Relaxed structures: Fm-3m HfO2(110) on Pmc21 ScAlN2(110) [wurtzite (10-10)]

2 cells of HfO2(110) on 1 of ScAlN2(110), with [001] along [001]; the film is strained by −2.1% and −4.8% in the plane and +3.8% along its normal. The learned potential PET-MAD placed the film on the substrate, for up to three pairs of terminations. DFT then relaxed up to 6 Å on each side of the interface, with the rest of the substrate held and the rest of the film rigid, and the same atoms of each slab alone.

The interface (14 Al, 22 Hf, 28 N, 44 O and 14 Sc atoms), relaxed in r2SCAN+rVV10:
122
Lattice="4.9339 0 0 0 6.7844 0 0 0 53.76" pbc="T T F"
Sc 2.516 4.677 7.347
N 4.404 1.122 7.464
N 4.497 4.73 7.506
Al 2.668 1.223 7.828
Sc 4.923 2.88 8.337
Al 0.035 6.357 8.313
N 1.935 6.409 8.28
N 2.164 2.896 8.441
Sc 2.455 6.293 10.307
N 4.607 6.376 10.275
N 4.436 2.754 10.365
Al 2.566 2.873 10.359
Al 0.078 1.21 11.239
N 1.969 1.298 11.169
N 2.157 4.477 11.326
Sc 4.924 4.517 11.282
N 4.626 1.225 13.143
Sc 2.464 1.184 13.167
Al 2.559 4.495 13.212
N 4.437 4.391 13.27
Al 0.092 2.847 14.138
N 1.97 2.951 14.079
N 2.159 6.117 14.206
Sc 4.931 6.158 14.183
N 4.626 2.852 16.04
Sc 2.464 2.81 16.063
Al 2.559 6.121 16.108
N 4.437 6.018 16.167
Al 0.092 4.473 17.034
N 1.97 4.577 16.976
N 2.159 0.959 17.103
Sc 4.931 1 17.079
N 4.626 4.478 18.936
Al 2.559 0.963 19.005
Sc 2.464 4.436 18.959
N 4.437 0.86 19.063
Al 0.092 6.1 19.93
N 1.97 6.203 19.872
N 2.159 2.585 19.999
Sc 4.931 2.627 19.976
N 4.614 6.114 21.805
Al 2.551 2.579 21.909
Sc 2.45 6.082 21.867
N 4.445 2.51 21.965
Al 0.108 0.928 22.784
N 1.99 1.046 22.816
Sc 4.902 4.304 22.838
N 2.114 4.203 22.871
N 4.621 0.886 24.638
N 4.356 4.142 24.837
Al 2.478 4.229 24.775
Sc 2.485 0.882 24.877
Al 0.11 2.537 25.306
N 2.049 5.813 25.644
N 1.852 2.724 25.742
Sc 4.865 5.866 25.921
O 3.361 0.829 27.173
O 0.558 4.82 27.599
Hf 2.264 2.394 27.797
O 0.888 0.838 27.927
O 3.171 4.202 27.936
Hf 2.215 5.995 27.899
Hf 4.652 4.3 29.394
O 3.544 2.368 29.602
O 1.113 2.788 29.573
O 3.558 6.197 29.55
Hf 0.06 0.906 29.836
O 1.144 5.829 29.835
O 3.857 4.316 31.389
O 1.341 0.954 31.47
Hf 2.484 5.948 31.543
O 3.852 0.869 31.635
Hf 2.544 2.637 31.574
O 1.373 4.253 31.742
Hf 0.044 0.893 33.419
O 1.312 2.589 33.419
O 3.711 2.59 33.418
Hf 0.044 4.286 33.419
O 1.312 5.982 33.419
O 3.711 5.982 33.418
O 1.244 0.894 35.267
O 3.779 0.893 35.268
Hf 2.511 2.59 35.268
O 1.244 4.286 35.267
O 3.779 4.285 35.268
Hf 2.511 5.982 35.268
Hf 0.044 0.893 37.117
O 1.312 2.589 37.117
O 3.711 2.59 37.116
Hf 0.044 4.286 37.117
O 1.312 5.982 37.117
O 3.711 5.982 37.116
O 1.244 0.894 38.965
O 3.779 0.893 38.966
Hf 2.511 2.59 38.966
O 1.244 4.286 38.965
O 3.779 4.285 38.966
Hf 2.511 5.982 38.966
Hf 0.044 0.893 40.815
O 1.312 2.589 40.815
O 3.711 2.59 40.814
Hf 0.044 4.286 40.815
O 1.312 5.982 40.815
O 3.711 5.982 40.814
Hf 2.515 2.589 42.595
Hf 2.515 5.981 42.595
O 1.267 0.893 42.663
O 3.8 0.894 42.669
O 1.267 4.285 42.663
O 3.8 4.286 42.669
O 1.271 2.589 44.516
O 3.694 2.588 44.509
O 1.271 5.981 44.516
O 3.694 5.981 44.509
Hf 0.024 0.893 44.689
Hf 0.024 4.285 44.689
Hf 2.491 2.59 46.145
Hf 2.491 5.982 46.145
O 1.277 0.894 46.428
O 3.723 0.893 46.412
O 1.277 4.286 46.428
O 3.723 4.286 46.412

The strained slab of Fm-3m HfO2(110) alone (22 Hf and 44 O atoms), relaxed in r2SCAN+rVV10:
66
Lattice="4.9339 0 0 0 6.7844 0 0 0 33.6" pbc="T T F"
O 3.071 0.889 7.131
O 0.997 4.281 7.655
O 3.399 4.282 7.795
Hf 2.232 2.521 7.968
Hf 2.232 6.042 7.968
O 0.835 0.889 8.06
Hf 4.711 4.281 9.319
O 3.551 2.389 9.555
O 3.551 6.174 9.555
O 1.142 2.751 9.809
O 1.142 5.811 9.809
Hf 0.061 0.889 9.896
O 3.862 4.281 11.387
O 1.33 0.889 11.548
Hf 2.506 2.636 11.608
Hf 2.506 5.926 11.608
O 3.822 0.889 11.667
O 1.38 4.281 11.818
Hf 0.04 0.889 13.458
O 1.307 2.585 13.458
O 3.706 2.585 13.458
Hf 0.04 4.281 13.458
O 1.307 5.977 13.458
O 3.706 5.978 13.458
O 1.24 0.889 15.307
O 3.774 0.889 15.307
Hf 2.506 2.585 15.307
O 1.24 4.281 15.307
O 3.774 4.281 15.307
Hf 2.506 5.977 15.307
Hf 0.04 0.889 17.156
O 1.307 2.585 17.156
O 3.706 2.585 17.156
Hf 0.04 4.281 17.156
O 1.307 5.977 17.156
O 3.706 5.978 17.156
O 1.24 0.889 19.005
O 3.774 0.889 19.006
Hf 2.506 2.585 19.005
O 1.24 4.281 19.005
O 3.774 4.281 19.006
Hf 2.506 5.977 19.005
Hf 0.04 0.889 20.855
O 1.307 2.585 20.855
O 3.706 2.585 20.854
Hf 0.04 4.281 20.855
O 1.307 5.977 20.855
O 3.706 5.978 20.854
Hf 2.51 2.585 22.635
Hf 2.51 5.977 22.635
O 1.263 0.889 22.703
O 3.795 0.889 22.709
O 1.263 4.281 22.703
O 3.795 4.281 22.709
O 3.689 2.584 24.549
O 3.689 5.976 24.549
O 1.266 2.585 24.556
O 1.266 5.977 24.556
Hf 0.02 0.888 24.729
Hf 0.02 4.28 24.729
Hf 2.487 2.586 26.185
Hf 2.487 5.978 26.185
O 1.272 0.889 26.468
O 3.719 0.889 26.452
O 1.272 4.282 26.468
O 3.719 4.281 26.452
